Relaxed structures: Ba3Ta2O8

In Ba3Ta2O8, one Ta atom in 4 was replaced by Ti, Zr or W. All runs used one cell of 26 atoms, in which the atoms and the lattice relaxed.

Ba3Ta2O8 (R-3m), relaxed in r2SCAN:
{"group": "R-3m", "cell": {"a": 6.074, "c": 21.341}, "sites": [["Ba", "3a", 0, 0, 0], ["Ba", "6c", 0, 0, 0.199], ["O", "6c", 0, 0, 0.3193], ["O", "18h", 0.001, 0.5005, 0.2322], ["Ta", "6c", 0, 0, 0.4055]]}

Ba3Ta2O8 (R-3m), relaxed in PBEsol:
{"group": "R-3m", "cell": {"a": 6.026, "c": 21.16}, "sites": [["Ba", "3a", 0, 0, 0], ["Ba", "6c", 0, 0, 0.1987], ["O", "6c", 0, 0, 0.3186], ["O", "18h", 0.0019, 0.501, 0.768], ["Ta", "6c", 0, 0, 0.4056]]}

Ba3Ta2O8 (R-3m), relaxed in r2SCAN+D3(BJ):
{"group": "R-3m", "cell": {"a": 6.038, "c": 21.323}, "sites": [["Ba", "3a", 0, 0, 0], ["Ba", "6c", 0, 0, 0.1991], ["O", "6c", 0, 0, 0.3192], ["O", "18h", 0.0002, 0.5001, 0.7679], ["Ta", "6c", 0, 0, 0.4055]]}

Ti substituting for Ta in Ba3Ta2O8 (R-3m), 1 in 4, spin-polarized, relaxed in r2SCAN:
26
Lattice="-6.0479 0 0 3.0239 -5.2376 0 3.0239 -1.7459 14.231" pbc="T T T"
Ba 3.024 -5.238 0.047
O 0 -3.492 0.278
Ti -3.024 -1.746 1.574
O -3.024 -3.461 2.163
O -4.509 -0.888 2.163
O -1.538 -0.888 2.163
Ba 0 -3.492 2.831
Ba 3.024 -5.238 4.229
O 0 -5.235 4.952
O -1.509 -2.62 4.952
O 1.509 -2.62 4.952
Ta -3.024 -1.746 5.561
O 3.024 -5.238 6.812
Ba 0 -3.492 7.098
O -3.024 -1.746 7.403
Ta 3.024 -5.238 8.652
O -1.513 -4.366 9.278
O 1.513 -4.366 9.278
O 0 -1.744 9.278
Ba -3.024 -1.746 9.974
Ba 0 -3.492 11.369
O 1.507 -6.113 12.072
O 4.541 -6.113 12.072
O 3.024 -3.486 12.072
Ta 3.024 -5.238 12.679
O 0 -3.492 13.988

Ti substituting for Ta in Ba3Ta2O8 (R-3m), 1 in 4, spin-polarized, relaxed in PBEsol:
26
Lattice="-5.9947 0 0 2.9973 -5.1915 0 2.9973 -1.7305 14.1149" pbc="T T T"
Ba 2.997 -5.192 0.049
O 0 -3.461 0.291
Ti -2.997 -1.731 1.553
O -2.997 -3.443 2.151
O -4.48 -0.874 2.151
O -1.515 -0.874 2.151
Ba 0 -3.461 2.816
Ba 2.997 -5.192 4.183
O 0 -5.171 4.908
O -1.481 -2.606 4.908
O 1.481 -2.606 4.908
Ta -2.997 -1.731 5.512
O 2.997 -5.192 6.741
Ba 0 -3.461 7.043
O -2.997 -1.731 7.355
Ta 2.997 -5.192 8.582
O -1.486 -4.319 9.207
O 1.486 -4.319 9.207
O 0 -1.745 9.207
Ba -2.997 -1.731 9.898
Ba 0 -3.461 11.283
O 1.48 -6.067 11.967
O 4.514 -6.067 11.967
O 2.997 -3.44 11.967
Ta 2.997 -5.192 12.574
O 0 -3.461 13.859

Ti substituting for Ta in Ba3Ta2O8 (R-3m), 1 in 4, spin-polarized, relaxed in r2SCAN+D3(BJ):
26
Lattice="-6.0119 0 0 3.006 -5.2065 0 3.006 -1.7355 14.2179" pbc="T T T"
Ba 3.006 -5.206 0.046
O 0 -3.471 0.279
Ti -3.006 -1.735 1.57
O -3.006 -3.446 2.165
O -4.487 -0.88 2.165
O -1.525 -0.88 2.165
Ba 0 -3.471 2.826
Ba 3.006 -5.206 4.227
O 0 -5.197 4.944
O -1.495 -2.608 4.944
O 1.495 -2.608 4.944
Ta -3.006 -1.735 5.556
O 3.006 -5.206 6.805
Ba 0 -3.471 7.092
O -3.006 -1.735 7.398
Ta 3.006 -5.206 8.645
O -1.499 -4.336 9.274
O 1.499 -4.336 9.274
O 0 -1.74 9.274
Ba -3.006 -1.735 9.962
Ba 0 -3.471 11.362
O 1.492 -6.08 12.057
O 4.519 -6.08 12.057
O 3.006 -3.459 12.057
Ta 3.006 -5.206 12.666
O 0 -3.471 13.972

Zr substituting for Ta in Ba3Ta2O8 (R-3m), 1 in 4, spin-polarized, relaxed in r2SCAN:
26
Lattice="-6.0839 0 0 3.042 -5.2688 0 3.042 -1.7563 14.3067" pbc="T T T"
O 0 -3.513 0.291
Zr -3.042 -1.756 1.536
O -3.042 -3.587 2.219
O -4.628 -0.841 2.219
O -1.456 -0.841 2.219
Ba 0 -3.513 2.893
Ba 3.042 -5.269 4.29
O 0 -5.277 4.994
O -1.528 -2.63 4.994
O 1.528 -2.63 4.994
Ta -3.042 -1.756 5.612
O 3.042 -5.269 6.872
Ba 0 -3.513 7.155
O -3.042 -1.756 7.454
Ta 3.042 -5.269 8.706
O -1.525 -4.393 9.316
O 1.525 -4.393 9.316
O 0 -1.752 9.316
Ba -3.042 -1.756 10.029
Ba 0 -3.513 11.389
O 1.53 -6.142 12.128
O 4.554 -6.142 12.128
O 3.042 -3.523 12.128
Ta 3.042 -5.269 12.753
O 0 -3.513 13.911
Ba -3.042 -1.756 14.279

Zr substituting for Ta in Ba3Ta2O8 (R-3m), 1 in 4, spin-polarized, relaxed in PBEsol:
26
Lattice="-6.036 0 0 3.018 -5.2273 0 3.018 -1.7424 14.1752" pbc="T T T"
O 0 -3.485 0.308
Zr -3.018 -1.742 1.521
O -3.018 -3.572 2.196
O -4.602 -0.828 2.196
O -1.434 -0.828 2.196
Ba 0 -3.485 2.872
Ba 3.018 -5.227 4.24
O 0 -5.22 4.943
O -1.502 -2.617 4.943
O 1.502 -2.617 4.943
Ta -3.018 -1.742 5.559
O 3.018 -5.227 6.793
Ba 0 -3.485 7.092
O -3.018 -1.742 7.4
Ta 3.018 -5.227 8.627
O -1.499 -4.35 9.234
O 1.499 -4.35 9.234
O 0 -1.754 9.234
Ba -3.018 -1.742 9.946
Ba 0 -3.485 11.284
O 1.505 -6.101 12.012
O 4.531 -6.101 12.012
O 3.018 -3.481 12.012
Ta 3.018 -5.227 12.637
O 0 -3.485 13.771
Ba -3.018 -1.742 14.16

Zr substituting for Ta in Ba3Ta2O8 (R-3m), 1 in 4, spin-polarized, relaxed in r2SCAN+D3(BJ):
26
Lattice="-6.0458 0 0 3.0229 -5.2358 0 3.0229 -1.7453 14.2981" pbc="T T T"
O 0 -3.491 0.293
Zr -3.023 -1.745 1.533
O -3.023 -3.571 2.22
O -4.604 -0.832 2.22
O -1.442 -0.832 2.22
Ba 0 -3.491 2.887
Ba 3.023 -5.236 4.293
O 0 -5.237 4.988
O -1.513 -2.617 4.988
O 1.513 -2.617 4.988
Ta -3.023 -1.745 5.61
O 3.023 -5.236 6.867
Ba 0 -3.491 7.151
O -3.023 -1.745 7.451
Ta 3.023 -5.236 8.701
O -1.51 -4.362 9.313
O 1.51 -4.362 9.313
O 0 -1.747 9.313
Ba -3.023 -1.745 10.02
Ba 0 -3.491 11.386
O 1.514 -6.107 12.118
O 4.531 -6.107 12.118
O 3.023 -3.494 12.118
Ta 3.023 -5.236 12.746
O 0 -3.491 13.901
Ba -3.023 -1.745 14.269

W substituting for Ta in Ba3Ta2O8 (R-3m), 1 in 4, spin-polarized, relaxed in r2SCAN:
26
Lattice="-6.0561 0 0 3.028 -5.2447 0 3.028 -1.7482 14.2547" pbc="T T T"
Ba 0 0 0.002
O 0 -3.496 0.296
W -3.028 -1.748 1.527
O -3.028 -3.48 2.169
O -4.527 -0.883 2.169
O -1.529 -0.883 2.169
Ba 0 -3.496 2.868
Ba 3.028 -5.245 4.259
O 0 -5.247 4.966
O -1.516 -2.621 4.966
O 1.516 -2.621 4.966
Ta -3.028 -1.748 5.584
O 3.028 -5.245 6.828
Ba 0 -3.496 7.121
O -3.028 -1.748 7.425
Ta 3.028 -5.245 8.669
O -1.516 -4.372 9.291
O 1.516 -4.372 9.291
O 0 -1.745 9.291
Ba -3.028 -1.748 9.994
Ba 0 -3.496 11.379
O 1.514 -6.119 12.095
O 4.542 -6.119 12.095
O 3.028 -3.497 12.095
Ta 3.028 -5.245 12.711
O 0 -3.496 13.959

W substituting for Ta in Ba3Ta2O8 (R-3m), 1 in 4, spin-polarized, relaxed in PBEsol:
26
Lattice="-6.0094 0 0 3.0047 -5.2043 0 3.0047 -1.7348 14.1346" pbc="T T T"
O 0 -3.47 0.311
W -3.005 -1.735 1.511
O -3.005 -3.458 2.155
O -4.497 -0.873 2.155
O -1.512 -0.873 2.155
Ba 0 -3.47 2.853
Ba 3.005 -5.204 4.226
O 0 -5.191 4.917
O -1.491 -2.609 4.917
O 1.491 -2.609 4.917
Ta -3.005 -1.735 5.536
O 3.005 -5.204 6.756
Ba 0 -3.47 7.06
O -3.005 -1.735 7.378
Ta 3.005 -5.204 8.597
O -1.492 -4.331 9.219
O 1.492 -4.331 9.219
O 0 -1.747 9.219
Ba -3.005 -1.735 9.912
Ba 0 -3.47 11.271
O 1.489 -6.079 11.992
O 4.521 -6.079 11.992
O 3.005 -3.454 11.992
Ta 3.005 -5.204 12.605
O 0 -3.47 13.832
Ba -3.005 -1.735 14.123

W substituting for Ta in Ba3Ta2O8 (R-3m), 1 in 4, spin-polarized, relaxed in r2SCAN+D3(BJ):
26
Lattice="-6.0204 0 0 3.0102 -5.2138 0 3.0102 -1.7379 14.2394" pbc="T T T"
Ba 0 0 0.003
O 0 -3.476 0.298
W -3.01 -1.738 1.524
O -3.01 -3.466 2.17
O -4.507 -0.874 2.17
O -1.514 -0.874 2.17
Ba 0 -3.476 2.862
Ba 3.01 -5.214 4.258
O 0 -5.209 4.957
O -1.501 -2.609 4.957
O 1.501 -2.609 4.957
Ta -3.01 -1.738 5.578
O 3.01 -5.214 6.819
Ba 0 -3.476 7.113
O -3.01 -1.738 7.419
Ta 3.01 -5.214 8.659
O -1.502 -4.343 9.284
O 1.502 -4.343 9.284
O 0 -1.742 9.284
Ba -3.01 -1.738 9.981
Ba 0 -3.476 11.369
O 1.5 -6.086 12.079
O 4.521 -6.086 12.079
O 3.01 -3.47 12.079
Ta 3.01 -5.214 12.698
O 0 -3.476 13.941
